Relaxed structures from a DFT study of interstitial H at the Si core of the basal 90° Shockley partial in SiC (P63mc)

They can include metastable forms and reference structures, such as a clean host or a free molecule. Learned potentials proposed many of the starting structures, and made any amorphous part.

The defect in the dipole's cell (C448HSi448, charge +1), relaxed in r2SCAN:
897
Lattice="19.5527 -20.1928 -1.5565 17.7566 20.1928 1.5522 0 0 12.3107" pbc="T T T"
Si 8.973 -2.388 -0.184
C 8.889 -5.506 -0.063
C 17.582 -17.966 -0.015
Si 19.375 -17.343 -0.01
C 19.457 -15.45 -0.011
Si 15.943 -14.795 -0.013
Si 21.246 -14.825 -0.012
C 15.971 -12.906 -0.012
C 21.285 -12.922 -0.013
Si 14.208 -12.275 -0.013
Si 19.514 -12.289 -0.012
Si 24.854 -12.311 -0.019
C 14.205 -10.403 -0.013
C 19.521 -10.396 -0.011
C 24.866 -10.398 -0.014
Si 12.429 -9.791 -0.015
Si 17.743 -9.766 -0.011
Si 23.084 -9.758 -0.012
Si 28.433 -9.763 -0.016
C 12.411 -7.918 -0.019
C 17.72 -7.874 -0.01
C 23.076 -7.845 -0.009
C 28.442 -7.831 -0.01
Si 8.883 -7.355 -0.035
Si 14.17 -7.284 -0.012
Si 19.488 -7.243 -0.008
Si 24.858 -7.202 -0.007
Si 30.236 -7.208 -0.018
C 14.129 -5.407 -0.008
C 19.435 -5.352 -0.006
C 24.829 -5.286 -0.001
C 30.261 -5.289 -0.022
Si 10.644 -4.889 -0.019
Si 5.409 -4.814 -0.021
Si 15.872 -4.75 -0.005
Si 21.198 -4.711 -0.006
Si 32.084 -4.692 -0.013
Si 26.618 -4.621 0.03
C 10.652 -3.058 -0.008
C 5.491 -2.928 -0.018
C 15.772 -2.859 0.003
C 21.082 -2.814 -0.005
C 32.165 -2.785 -0.018
Si 13.986 -2.256 0.005
Si 3.792 -2.24 0.011
Si 19.259 -2.201 -0.001
Si 24.64 -2.12 0.017
Si 30.379 -2.111 -0.031
C 13.782 -0.368 0.029
C 19.046 -0.315 0.005
C 36.015 -0.305 -0.006
C 26.563 -2.682 0.088
C 4.056 -0.347 0.071
Si 5.934 0.242 0.123
Si 11.988 0.227 0.072
Si 27.17 0.537 0.36
Si 9.404 0.203 1.202
C 8.072 -3.03 1.363
Si 25.079 0.534 1.407
C 8.967 2.094 1.414
C 20.234 -17.981 1.532
C 22.121 -15.467 1.529
C 16.808 -15.433 1.526
Si 23.922 -14.852 1.522
Si 18.588 -14.808 1.526
C 13.327 -12.883 1.527
C 18.624 -12.913 1.527
C 23.954 -12.939 1.521
Si 16.859 -12.281 1.526
Si 22.18 -12.297 1.525
C 11.549 -10.412 1.526
C 16.86 -10.399 1.527
C 22.191 -10.395 1.527
C 27.54 -10.409 1.523
Si 9.772 -9.808 1.523
Si 15.085 -9.777 1.526
Si 20.409 -9.763 1.528
Si 25.761 -9.757 1.525
C 9.764 -7.945 1.511
C 15.062 -7.895 1.526
C 20.391 -7.863 1.53
C 25.762 -7.832 1.53
Si 11.529 -7.326 1.526
Si 16.823 -7.258 1.529
Si 22.167 -7.229 1.531
Si 27.549 -7.191 1.534
C 6.257 -5.458 1.516
C 11.508 -5.466 1.53
C 16.771 -5.373 1.533
C 22.118 -5.332 1.533
C 27.557 -5.268 1.545
Si 8.029 -4.879 1.458
Si 13.24 -4.788 1.53
Si 18.524 -4.729 1.534
Si 23.89 -4.679 1.536
Si 29.386 -4.659 1.531
C 2.89 -2.873 1.541
C 13.166 -2.898 1.543
C 18.409 -2.835 1.537
C 23.774 -2.781 1.54
C 29.456 -2.76 1.531
Si 6.373 -2.36 1.526
Si 11.394 -2.312 1.527
Si 16.605 -2.218 1.544
Si 21.934 -2.179 1.537
Si 33.122 -2.176 1.525
C 21.689 -0.295 1.537
C 33.363 -0.282 1.498
Si 19.885 0.328 1.545
Si 35.168 0.335 1.523
Si 29.934 0.395 1.516
C 19.722 2.219 1.544
Si 5.184 2.795 1.544
Si 10.751 2.756 1.516
Si 16.149 2.821 1.547
Si 21.463 2.866 1.541
Si 31.864 2.895 1.54
C 5.25 4.697 1.536
C 10.687 4.659 1.531
C 16.065 4.711 1.544
C 21.395 4.748 1.545
C 31.923 4.779 1.541
Si 7.057 5.307 1.509
Si 12.468 5.315 1.54
Si 17.834 5.355 1.544
Si 23.143 5.405 1.549
Si 28.428 5.46 1.544
C 7.078 7.229 1.527
C 12.443 7.226 1.541
C 17.797 7.25 1.544
C 23.118 7.281 1.546
C 28.426 7.321 1.541
Si 10.654 7.853 1.538
Si 16.011 7.869 1.543
Si 21.34 7.888 1.544
Si 26.651 7.916 1.546
C 10.658 9.772 1.542
C 16.007 9.763 1.544
C 21.328 9.763 1.542
C 26.643 9.774 1.537
Si 14.229 10.401 1.544
Si 19.557 10.395 1.543
Si 24.867 10.382 1.539
C 24.866 12.248 1.535
C 14.252 12.308 1.546
C 19.572 12.285 1.544
Si 16.041 12.928 1.546
Si 21.347 12.897 1.542
C 16.097 14.822 1.549
C 21.39 14.778 1.543
Si 17.894 15.448 1.549
Si 27.663 -2.099 1.601
C 11.154 -0.423 1.593
C 1.348 -0.319 1.55
C 16.386 -0.333 1.561
Si 3.155 0.301 1.568
Si 14.564 0.283 1.585
C 3.355 2.193 1.551
C 14.379 2.177 1.552
C 30.086 2.287 1.554
C 24.913 2.384 1.55
Si 26.663 2.994 1.593
C 26.666 4.845 1.569
C 18.007 17.344 1.555
Si 16.261 17.992 1.551
C 28.16 -0.242 1.726
C 6.746 -0.524 1.758
C 8.277 -0.529 2.472
Si 8.808 -2.359 2.906
Si 8.882 -7.341 3.045
C 8.878 -5.482 3.02
Si 10.617 -4.833 3.05
Si 24.682 -2.123 3.047
C 24.415 -0.237 3.012
C 30.822 -0.25 3.009
Si 32.572 0.361 3.048
Si 7.942 2.718 2.972
C 7.954 4.641 3.026
C 17.579 -17.965 3.064
Si 19.372 -17.341 3.068
C 19.455 -15.449 3.066
Si 15.955 -14.781 3.065
Si 21.244 -14.823 3.066
C 15.978 -12.897 3.066
C 21.283 -12.921 3.064
Si 14.21 -12.276 3.067
Si 19.513 -12.288 3.066
Si 24.856 -12.313 3.058
C 14.207 -10.405 3.066
C 19.521 -10.396 3.067
C 24.867 -10.399 3.064
Si 12.432 -9.796 3.064
Si 17.742 -9.768 3.067
Si 23.085 -9.758 3.066
Si 28.433 -9.762 3.064
C 12.417 -7.929 3.06
C 17.719 -7.875 3.068
C 23.076 -7.846 3.069
C 28.442 -7.831 3.073
Si 14.172 -7.285 3.064
Si 19.488 -7.244 3.069
Si 24.858 -7.203 3.069
Si 30.236 -7.209 3.075
C 14.132 -5.408 3.065
C 19.433 -5.354 3.072
C 24.831 -5.289 3.071
C 30.264 -5.289 3.083
Si 5.41 -4.82 3.065
Si 15.872 -4.748 3.072
Si 21.197 -4.712 3.072
Si 32.091 -4.7 3.073
Si 26.621 -4.627 3.073
C 5.497 -2.943 3.073
C 10.574 -2.939 3.057
C 15.768 -2.855 3.08
C 21.077 -2.818 3.073
C 32.184 -2.803 3.077
C 26.572 -2.69 3.074
Si 3.787 -2.25 3.081
Si 13.976 -2.249 3.087
Si 19.258 -2.202 3.076
Si 30.417 -2.116 3.066
C 3.974 -0.351 3.11
C 13.696 -0.368 3.142
C 19.041 -0.317 3.075
C 36.005 -0.303 3.073
Si 5.767 0.239 3.146
Si 0.509 0.32 3.092
Si 17.239 0.31 3.088
Si 22.549 0.361 3.051
C 6.069 2.13 3.067
C 11.66 2.119 3.087
C 17.067 2.203 3.084
C 22.353 2.246 3.083
C 32.714 2.254 3.073
C 27.531 2.376 3.139
Si 2.491 2.829 3.092
Si 13.45 2.781 3.091
Si 18.819 2.844 3.08
Si 24.066 2.934 3.095
Si 34.492 2.871 3.074
Si 29.284 3.004 3.085
C 13.375 4.68 3.081
C 18.739 4.729 3.082
C 24.03 4.8 3.099
C 29.302 4.851 3.079
Si 9.758 5.278 3.066
Si 15.154 5.335 3.083
Si 20.496 5.375 3.082
Si 25.781 5.447 3.101
Si 31.075 5.438 3.079
C 9.758 7.208 3.075
C 15.121 7.238 3.082
C 20.462 7.261 3.082
C 25.77 7.309 3.089
Si 7.978 7.862 3.07
Si 13.332 7.859 3.082
Si 18.681 7.878 3.082
Si 23.993 7.904 3.084
Si 29.312 7.92 3.08
C 13.332 9.766 3.083
C 18.672 9.764 3.082
C 23.983 9.768 3.079
Si 11.553 10.417 3.081
Si 16.898 10.398 3.083
Si 22.21 10.39 3.081
C 11.569 12.343 3.084
C 16.919 12.296 3.084
C 22.217 12.268 3.08
Si 13.368 12.949 3.084
Si 18.7 12.916 3.084
Si 23.99 12.867 3.074
C 18.755 14.806 3.087
C 13.413 14.85 3.084
Si 20.54 15.426 3.085
Si 15.225 15.465 3.086
C 15.33 17.364 3.088
Si 18.914 17.978 3.094
Si 11.817 0.218 3.188
Si 27.882 0.568 3.415
Si 8.339 0.212 4.294
C 8.058 -3.009 4.497
Si 29.988 0.545 4.465
C 8.796 2.08 4.503
C 20.233 -17.979 4.606
C 22.121 -15.465 4.603
C 16.807 -15.434 4.605
Si 23.921 -14.85 4.597
Si 18.588 -14.809 4.606
C 13.323 -12.89 4.606
C 18.624 -12.913 4.606
C 23.954 -12.939 4.597
Si 16.859 -12.281 4.606
Si 22.18 -12.296 4.602
C 11.549 -10.413 4.603
C 16.86 -10.398 4.607
C 22.191 -10.395 4.605
C 27.539 -10.41 4.6
Si 9.773 -9.809 4.598
Si 15.085 -9.775 4.605
Si 20.41 -9.762 4.606
Si 25.761 -9.756 4.603
C 9.765 -7.948 4.584
C 15.062 -7.892 4.605
C 20.393 -7.86 4.608
C 25.761 -7.83 4.608
Si 11.528 -7.324 4.59
Si 16.823 -7.258 4.607
Si 22.169 -7.225 4.608
Si 27.545 -7.183 4.613
C 6.257 -5.465 4.598
C 11.507 -5.46 4.583
C 16.77 -5.373 4.61
C 22.125 -5.325 4.61
C 27.535 -5.243 4.624
Si 8.021 -4.87 4.556
Si 13.246 -4.8 4.604
Si 18.523 -4.729 4.611
Si 23.902 -4.672 4.608
Si 29.342 -4.612 4.608
C 2.893 -2.867 4.621
C 13.18 -2.92 4.614
C 18.408 -2.835 4.615
C 23.81 -2.764 4.604
C 29.339 -2.63 4.603
Si 11.413 -2.366 4.627
Si 6.377 -2.301 4.609
Si 16.607 -2.219 4.619
Si 21.944 -2.179 4.604
Si 33.134 -2.176 4.606
C 1.362 -0.319 4.64
C 16.401 -0.333 4.625
C 21.686 -0.297 4.578
C 33.367 -0.283 4.602
Si 14.59 0.286 4.642
Si 19.88 0.327 4.602
Si 35.168 0.337 4.614
Si 25.113 0.404 4.606
C 3.369 2.187 4.634
C 14.395 2.179 4.624
C 19.717 2.219 4.618
C 24.96 2.292 4.631
C 30.147 2.393 4.616
Si 10.681 2.683 4.6
Si 5.204 2.781 4.628
Si 16.157 2.824 4.622
Si 21.455 2.868 4.615
Si 31.902 2.94 4.613
C 10.654 4.619 4.611
C 5.257 4.687 4.616
C 16.07 4.713 4.621
C 21.391 4.75 4.621
C 26.665 4.833 4.645
C 31.943 4.809 4.616
Si 7.064 5.293 4.588
Si 12.45 5.295 4.617
Si 17.836 5.357 4.621
Si 23.136 5.418 4.625
Si 28.429 5.451 4.626
C 7.081 7.222 4.604
C 12.435 7.215 4.618
C 17.798 7.25 4.621
C 23.114 7.288 4.624
C 28.426 7.314 4.621
Si 10.652 7.853 4.615
Si 16.012 7.87 4.621
Si 21.337 7.89 4.622
Si 26.651 7.914 4.625
C 10.658 9.772 4.619
C 16.007 9.764 4.621
C 21.327 9.765 4.62
C 26.643 9.772 4.616
Si 14.23 10.403 4.621
Si 19.556 10.395 4.621
Si 24.868 10.384 4.617
C 14.252 12.311 4.622
C 19.571 12.285 4.622
C 24.867 12.252 4.612
Si 16.041 12.929 4.623
Si 21.346 12.896 4.62
C 16.097 14.823 4.625
C 21.389 14.777 4.622
Si 17.894 15.449 4.626
C 18.006 17.348 4.632
Si 16.257 17.993 4.628
Si 27.39 -2.089 4.663
C 6.594 -0.404 4.688
Si 3.183 0.296 4.667
Si 26.667 2.982 4.653
C 11.023 -0.536 4.837
C 26.898 -0.238 4.779
C 9.482 -0.556 5.514
Si 8.973 -2.388 5.971
C 17.583 -17.966 6.14
Si 19.376 -17.342 6.146
C 19.457 -15.45 6.144
Si 15.945 -14.793 6.143
Si 21.246 -14.824 6.144
C 15.972 -12.905 6.143
C 21.285 -12.921 6.142
Si 14.208 -12.274 6.143
Si 19.514 -12.288 6.144
Si 24.854 -12.311 6.136
C 14.205 -10.403 6.142
C 19.521 -10.396 6.144
C 24.866 -10.398 6.142
Si 12.429 -9.791 6.141
Si 17.743 -9.766 6.145
Si 23.084 -9.757 6.144
Si 28.433 -9.763 6.14
C 12.411 -7.919 6.137
C 17.72 -7.874 6.146
C 23.076 -7.845 6.147
C 28.443 -7.831 6.146
Si 8.883 -7.355 6.12
Si 14.17 -7.284 6.144
Si 19.489 -7.243 6.147
Si 24.858 -7.202 6.148
Si 30.236 -7.209 6.138
C 8.889 -5.506 6.093
C 14.129 -5.407 6.148
C 19.435 -5.352 6.149
C 30.262 -5.289 6.133
Si 10.643 -4.889 6.137
Si 5.409 -4.814 6.134
Si 21.198 -4.709 6.148
Si 32.085 -4.693 6.143
C 10.652 -3.058 6.147
C 5.491 -2.928 6.137
C 21.082 -2.812 6.146
C 32.167 -2.784 6.137
Si 30.384 -2.113 6.124
C 24.229 -0.253 6.11
C 36.015 -0.305 6.148
C 30.655 -0.216 6.075
Si 22.459 0.353 6.121
Si 32.515 0.373 6.119
C 11.687 2.12 6.143
Si 7.953 2.721 6.091
Si 24.058 2.942 6.144
C 7.958 4.644 6.126
Si 9.759 5.281 6.145
Si 7.978 7.861 6.147
C 24.829 -5.285 6.154
Si 15.872 -4.75 6.15
Si 26.619 -4.625 6.186
C 15.772 -2.859 6.158
C 26.566 -2.681 6.242
Si 13.986 -2.256 6.16
Si 3.792 -2.24 6.166
Si 19.259 -2.2 6.152
Si 24.641 -2.126 6.172
C 13.782 -0.368 6.184
C 4.056 -0.347 6.226
C 19.049 -0.314 6.153
Si 11.988 0.227 6.227
Si 0.504 0.322 6.166
Si 17.233 0.31 6.167
C 6.1 2.139 6.184
C 17.064 2.202 6.164
C 22.343 2.247 6.153
C 27.52 2.349 6.211
C 32.705 2.258 6.152
Si 2.488 2.833 6.167
Si 13.462 2.793 6.154
Si 18.818 2.841 6.16
Si 34.49 2.869 6.156
Si 29.294 2.96 6.172
C 13.38 4.687 6.157
C 18.738 4.728 6.16
C 24.027 4.8 6.159
C 29.295 4.821 6.166
Si 15.157 5.338 6.158
Si 20.496 5.374 6.16
Si 25.781 5.441 6.177
Si 31.07 5.428 6.158
C 9.759 7.21 6.152
C 15.123 7.239 6.159
C 20.462 7.26 6.161
C 25.769 7.304 6.166
Si 13.333 7.858 6.156
Si 18.681 7.878 6.16
Si 23.993 7.903 6.162
Si 29.311 7.919 6.159
C 13.334 9.764 6.158
C 18.672 9.763 6.16
C 23.984 9.767 6.157
Si 11.556 10.412 6.159
Si 16.898 10.398 6.161
Si 22.21 10.389 6.158
C 11.575 12.331 6.162
C 16.919 12.296 6.162
C 22.217 12.267 6.158
Si 13.371 12.946 6.163
Si 18.7 12.917 6.162
Si 23.991 12.864 6.153
C 13.419 14.847 6.166
C 18.754 14.807 6.164
Si 20.541 15.428 6.163
Si 15.228 15.464 6.165
C 15.337 17.363 6.168
Si 18.916 17.978 6.174
Si 5.934 0.242 6.278
Si 27.432 0.542 6.372
H 26.247 0.164 7.346
Si 9.404 0.203 7.358
C 8.072 -3.03 7.519
Si 8.029 -4.879 7.613
Si 24.838 0.546 7.634
C 8.967 2.094 7.569
C 20.234 -17.981 7.688
C 22.121 -15.467 7.684
C 16.809 -15.433 7.681
Si 23.922 -14.852 7.677
Si 18.588 -14.808 7.682
C 13.326 -12.884 7.682
C 18.624 -12.913 7.682
C 23.954 -12.939 7.677
Si 16.859 -12.281 7.682
Si 22.18 -12.296 7.681
C 11.549 -10.414 7.68
C 16.86 -10.399 7.682
C 22.191 -10.394 7.683
C 27.54 -10.408 7.678
Si 9.772 -9.809 7.678
Si 15.085 -9.777 7.682
Si 20.409 -9.763 7.684
Si 25.761 -9.756 7.681
C 9.764 -7.946 7.666
C 15.063 -7.895 7.681
C 20.391 -7.862 7.686
C 25.762 -7.831 7.685
Si 11.529 -7.326 7.681
Si 16.823 -7.258 7.685
Si 22.166 -7.228 7.686
Si 27.55 -7.191 7.69
C 6.257 -5.459 7.671
C 11.508 -5.466 7.685
C 16.771 -5.372 7.688
C 22.117 -5.331 7.688
C 27.558 -5.266 7.701
Si 13.24 -4.788 7.686
Si 18.524 -4.728 7.689
Si 23.889 -4.681 7.69
Si 29.389 -4.662 7.688
C 2.89 -2.873 7.697
C 13.166 -2.898 7.698
C 18.41 -2.834 7.692
C 23.771 -2.781 7.693
C 29.461 -2.762 7.687
Si 6.373 -2.36 7.682
Si 11.394 -2.312 7.682
Si 16.605 -2.218 7.698
Si 21.929 -2.18 7.691
Si 33.123 -2.176 7.681
C 11.154 -0.423 7.749
C 1.347 -0.318 7.706
C 16.388 -0.332 7.715
C 21.681 -0.292 7.688
C 33.366 -0.282 7.654
Si 3.155 0.301 7.723
Si 14.565 0.284 7.74
Si 19.877 0.328 7.697
Si 35.17 0.336 7.678
Si 29.977 0.396 7.687
C 3.355 2.193 7.706
C 14.379 2.177 7.707
C 19.719 2.22 7.698
C 30.094 2.29 7.711
C 24.913 2.366 7.704
Si 5.184 2.795 7.7
Si 10.751 2.756 7.671
Si 16.149 2.821 7.702
Si 21.458 2.868 7.697
Si 31.872 2.898 7.698
C 5.25 4.697 7.691
C 10.687 4.659 7.687
C 16.066 4.711 7.699
C 21.393 4.748 7.701
C 26.663 4.825 7.72
C 31.925 4.78 7.696
Si 7.057 5.307 7.664
Si 12.468 5.315 7.695
Si 17.834 5.355 7.699
Si 23.141 5.405 7.705
Si 28.426 5.455 7.702
C 7.078 7.229 7.682
C 12.443 7.226 7.696
C 17.797 7.249 7.699
C 23.118 7.28 7.701
C 28.424 7.316 7.696
Si 10.654 7.853 7.693
Si 16.011 7.869 7.699
Si 21.339 7.887 7.699
Si 26.65 7.915 7.701
C 10.658 9.772 7.697
C 16.007 9.763 7.699
C 21.329 9.763 7.698
C 26.643 9.773 7.693
Si 14.229 10.4 7.699
Si 19.557 10.395 7.699
Si 24.867 10.382 7.695
C 24.866 12.248 7.69
C 14.252 12.308 7.701
C 19.572 12.285 7.7
Si 16.041 12.928 7.701
Si 21.348 12.897 7.697
C 16.097 14.822 7.704
C 21.39 14.778 7.698
Si 17.894 15.448 7.704
C 18.007 17.344 7.71
Si 16.261 17.993 7.706
Si 27.674 -2.105 7.754
Si 26.67 2.973 7.764
C 6.746 -0.524 7.914
C 28.201 -0.233 7.861
C 8.277 -0.529 8.628
Si 8.808 -2.359 9.062
Si 7.942 2.718 9.128
C 17.579 -17.965 9.22
Si 19.372 -17.342 9.224
C 19.455 -15.449 9.222
Si 15.953 -14.782 9.221
Si 21.244 -14.823 9.221
C 15.978 -12.898 9.221
C 21.283 -12.921 9.22
Si 14.21 -12.277 9.222
Si 19.513 -12.289 9.221
Si 24.856 -12.313 9.214
C 14.207 -10.406 9.221
C 19.52 -10.396 9.222
C 24.867 -10.399 9.219
Si 12.432 -9.796 9.219
Si 17.742 -9.768 9.222
Si 23.085 -9.758 9.221
Si 28.433 -9.762 9.22
C 12.418 -7.929 9.215
C 17.719 -7.875 9.224
C 23.077 -7.845 9.224
C 28.442 -7.83 9.229
Si 8.882 -7.342 9.201
Si 14.172 -7.285 9.219
Si 19.488 -7.244 9.225
Si 24.859 -7.202 9.224
Si 30.236 -7.209 9.231
C 8.878 -5.482 9.176
C 14.132 -5.408 9.221
C 19.433 -5.353 9.228
C 24.831 -5.287 9.226
C 30.264 -5.29 9.239
Si 5.41 -4.82 9.22
Si 10.617 -4.833 9.205
Si 15.872 -4.748 9.227
Si 21.196 -4.712 9.228
Si 32.092 -4.701 9.229
Si 26.622 -4.623 9.229
C 5.497 -2.942 9.228
C 10.574 -2.939 9.212
C 15.768 -2.855 9.235
C 21.076 -2.816 9.229
C 32.187 -2.805 9.233
C 26.571 -2.679 9.227
Si 3.787 -2.25 9.236
Si 13.977 -2.249 9.242
Si 19.256 -2.201 9.232
Si 24.669 -2.136 9.208
Si 30.422 -2.118 9.226
C 19.039 -0.316 9.232
C 24.345 -0.251 9.201
C 30.837 -0.253 9.177
C 36.005 -0.303 9.229
Si 0.509 0.32 9.248
Si 17.238 0.31 9.243
Si 22.494 0.359 9.233
Si 32.581 0.36 9.209
C 6.069 2.13 9.223
C 11.66 2.119 9.242
C 17.066 2.203 9.239
C 22.347 2.247 9.24
C 32.716 2.254 9.231
Si 2.491 2.83 9.248
Si 13.45 2.781 9.246
Si 18.818 2.844 9.237
Si 34.493 2.871 9.231
Si 29.286 3 9.247
C 7.954 4.641 9.182
C 13.376 4.68 9.237
C 18.738 4.729 9.237
C 29.302 4.848 9.235
Si 9.758 5.278 9.221
Si 15.154 5.334 9.239
Si 20.495 5.375 9.239
Si 31.074 5.437 9.235
C 9.758 7.208 9.231
C 15.121 7.238 9.238
C 20.462 7.261 9.238
C 25.77 7.303 9.242
Si 7.978 7.862 9.225
Si 13.332 7.859 9.237
Si 18.681 7.878 9.237
Si 23.993 7.902 9.24
Si 29.311 7.918 9.236
C 13.332 9.766 9.238
C 18.672 9.764 9.237
C 23.984 9.766 9.235
Si 11.553 10.417 9.237
Si 16.898 10.398 9.238
Si 22.211 10.389 9.236
C 11.569 12.343 9.24
C 16.919 12.296 9.24
C 22.217 12.268 9.236
Si 13.368 12.948 9.239
Si 18.7 12.916 9.239
Si 23.99 12.867 9.229
C 18.755 14.806 9.242
C 13.413 14.85 9.24
Si 20.54 15.426 9.24
Si 15.225 15.465 9.242
C 15.331 17.364 9.243
Si 18.914 17.978 9.25
C 3.974 -0.351 9.265
C 13.697 -0.367 9.297
Si 5.767 0.239 9.302
Si 11.817 0.218 9.344
C 27.533 2.371 9.3
Si 24.063 2.933 9.268
C 24.029 4.796 9.252
Si 25.783 5.439 9.259
Si 27.887 0.565 9.589
Si 8.339 0.212 10.449
Si 29.98 0.537 10.627
C 9.765 -7.948 10.739
Si 11.528 -7.324 10.745
C 11.507 -5.46 10.738
Si 8.021 -4.87 10.712
C 8.058 -3.009 10.652
C 8.796 2.08 10.659
Si 7.064 5.293 10.744
C 20.233 -17.979 10.762
C 22.121 -15.465 10.759
C 16.806 -15.435 10.76
Si 23.921 -14.85 10.752
Si 18.587 -14.81 10.761
C 13.323 -12.891 10.761
C 18.624 -12.914 10.761
C 23.954 -12.939 10.753
Si 16.858 -12.281 10.761
Si 22.18 -12.296 10.758
C 11.55 -10.412 10.758
C 16.86 -10.398 10.762
C 22.191 -10.395 10.76
C 27.539 -10.41 10.755
Si 9.773 -9.81 10.753
Si 15.085 -9.775 10.76
Si 20.409 -9.763 10.761
Si 25.761 -9.756 10.759
C 15.062 -7.892 10.76
C 20.392 -7.861 10.763
C 25.761 -7.829 10.764
Si 16.823 -7.258 10.762
Si 22.169 -7.226 10.764
Si 27.544 -7.181 10.768
C 6.257 -5.465 10.753
C 16.77 -5.372 10.766
C 22.124 -5.326 10.766
C 27.534 -5.241 10.779
Si 13.247 -4.8 10.76
Si 18.523 -4.729 10.767
Si 23.901 -4.675 10.766
Si 29.341 -4.608 10.763
C 2.893 -2.867 10.777
C 13.181 -2.92 10.77
C 18.409 -2.835 10.771
C 23.805 -2.771 10.762
C 29.338 -2.629 10.758
Si 11.413 -2.366 10.782
Si 6.377 -2.301 10.764
Si 16.607 -2.219 10.775
Si 21.94 -2.18 10.765
Si 33.134 -2.177 10.764
Si 27.382 -2.067 10.826
C 6.594 -0.404 10.843
C 1.362 -0.319 10.796
C 16.401 -0.332 10.782
C 21.669 -0.299 10.755
C 33.369 -0.284 10.763
Si 3.182 0.296 10.822
Si 14.59 0.286 10.798
Si 19.871 0.327 10.767
Si 35.168 0.336 10.773
Si 25.106 0.39 10.771
C 3.369 2.187 10.79
C 14.395 2.179 10.78
C 19.714 2.219 10.775
C 24.958 2.284 10.788
C 30.144 2.386 10.774
Si 10.681 2.683 10.755
Si 5.204 2.781 10.783
Si 16.156 2.824 10.778
Si 21.452 2.868 10.779
Si 31.898 2.936 10.771
Si 26.671 2.972 10.829
C 10.654 4.619 10.766
C 5.257 4.687 10.771
C 16.07 4.713 10.776
C 21.391 4.75 10.777
C 26.663 4.829 10.8
C 31.942 4.807 10.772
Si 12.45 5.295 10.772
Si 17.836 5.356 10.777
Si 23.137 5.416 10.783
Si 28.428 5.447 10.784
C 7.081 7.222 10.76
C 12.435 7.215 10.774
C 17.798 7.25 10.776
C 23.114 7.287 10.778
C 28.426 7.313 10.777
Si 10.652 7.853 10.77
Si 16.012 7.87 10.776
Si 21.337 7.89 10.777
Si 26.652 7.912 10.779
C 10.658 9.773 10.774
C 16.007 9.764 10.776
C 21.327 9.765 10.775
C 26.643 9.771 10.77
Si 14.23 10.403 10.776
Si 19.556 10.395 10.776
Si 24.868 10.383 10.772
C 14.252 12.31 10.778
C 19.571 12.284 10.777
C 24.867 12.252 10.767
Si 16.042 12.928 10.778
Si 21.346 12.896 10.775
C 16.097 14.823 10.78
C 21.389 14.777 10.777
Si 17.894 15.449 10.781
C 18.006 17.348 10.787
Si 16.257 17.993 10.784
C 26.887 -0.232 10.935
C 11.023 -0.536 10.992
C 9.482 -0.556 11.669
C 30.646 -0.219 12.23
Si 7.953 2.721 12.246
C 24.227 -0.263 12.269
Si 0.504 0.321 12.322
Si 17.232 0.31 12.326
Si 22.48 0.35 12.294
Si 32.505 0.371 12.278
C 6.1 2.139 12.339
C 11.687 2.12 12.298
C 17.064 2.202 12.32
C 22.343 2.245 12.309
C 32.702 2.255 12.308
Si 2.488 2.833 12.322
Si 13.462 2.793 12.31
Si 18.818 2.841 12.317
Si 24.061 2.935 12.312
Si 29.272 2.947 12.327
Si 34.487 2.868 12.312
C 7.958 4.644 12.281
C 13.38 4.687 12.312
C 18.738 4.728 12.316
C 24.027 4.801 12.313
C 29.295 4.817 12.321
Si 9.759 5.282 12.3
Si 15.157 5.338 12.313
Si 20.496 5.374 12.317
Si 25.782 5.443 12.332
Si 31.066 5.425 12.313
C 9.759 7.21 12.308
C 15.123 7.239 12.314
C 20.462 7.261 12.316
C 25.769 7.307 12.32
Si 7.978 7.862 12.302
Si 13.333 7.858 12.312
Si 18.681 7.878 12.316
Si 23.993 7.903 12.317
Si 29.312 7.92 12.313
C 13.334 9.764 12.313
C 18.672 9.764 12.316
C 23.983 9.767 12.312
Si 11.556 10.412 12.314
Si 16.898 10.398 12.316
Si 22.21 10.389 12.314
C 11.575 12.331 12.318
C 16.919 12.296 12.317
C 22.217 12.267 12.313
Si 13.371 12.946 12.319
Si 18.7 12.917 12.317
Si 23.991 12.864 12.308
C 13.419 14.846 12.322
C 18.754 14.807 12.319
Si 20.541 15.428 12.318
Si 15.228 15.463 12.321
C 15.338 17.362 12.324
Si 18.916 17.978 12.33
C 27.517 2.351 12.377
